Relaxed surfaces of P3N5 (P21/c)

Miller indices refer to the conventional cell with roughly a = 9.3 Å, b = 4.7 Å, c = 8.3 Å, beta = 104.2°. A slab's termination, or an adsorbate's site, needn't be the most stable one. Unless it was free, the lattice is the bulk crystal's, which may come from another functional.

A (100) slab (40 N and 24 P atoms), relaxed in r2SCAN:
64
Lattice="4.7047 0 0 0 8.2906 0 0 0 30.2415" pbc="T T F"
N 2.306 0.237 7.205
N 0.046 4.382 7.205
N 4.455 1.748 7.269
N 2.602 5.894 7.269
P 2.921 1.612 7.417
P 4.136 5.758 7.417
N 2.085 2.874 7.717
N 0.268 7.019 7.717
P 0.502 3.038 7.851
P 1.85 7.184 7.851
N 0.122 3.064 9.514
N 2.23 7.209 9.514
N 4.253 0.476 10.472
N 2.804 4.621 10.472
P 2.731 0.114 10.615
P 0.391 1.798 10.626
P 4.326 4.259 10.615
P 1.961 5.943 10.626
N 1.92 1.452 10.696
N 0.432 5.597 10.696
N 4.655 3.014 11.775
N 2.402 7.159 11.775
P 4.311 2.569 13.343
P 2.746 6.715 13.343
N 0.188 1.122 13.352
N 2.164 5.267 13.352
N 2.795 2.704 13.737
N 4.262 6.85 13.737
P 2.079 4.003 14.255
P 0.273 8.148 14.255
N 0.424 3.605 14.445
N 1.928 7.75 14.445
N 4.28 0.165 15.797
N 2.777 4.31 15.797
P 4.431 3.912 15.987
P 2.626 8.057 15.987
N 1.909 1.065 16.504
N 0.443 5.21 16.504
P 0.394 1.2 16.898
N 4.516 2.647 16.89
P 1.958 5.345 16.898
N 2.541 6.793 16.89
N 0.05 0.755 18.467
N 2.302 4.9 18.467
N 2.784 2.318 19.545
N 4.273 6.463 19.545
P 4.314 1.971 19.615
P 1.973 3.656 19.626
P 2.743 6.117 19.615
P 0.379 7.801 19.626
N 0.451 3.293 19.77
N 1.901 7.438 19.77
N 4.582 0.706 20.727
N 2.475 4.851 20.727
P 4.202 0.731 22.39
P 2.855 4.876 22.39
N 2.62 0.895 22.525
N 4.437 5.04 22.525
P 1.784 2.157 22.825
P 0.568 6.302 22.825
N 0.25 2.021 22.973
N 2.398 3.532 23.037
N 2.103 6.166 22.973
N 4.659 7.678 23.037
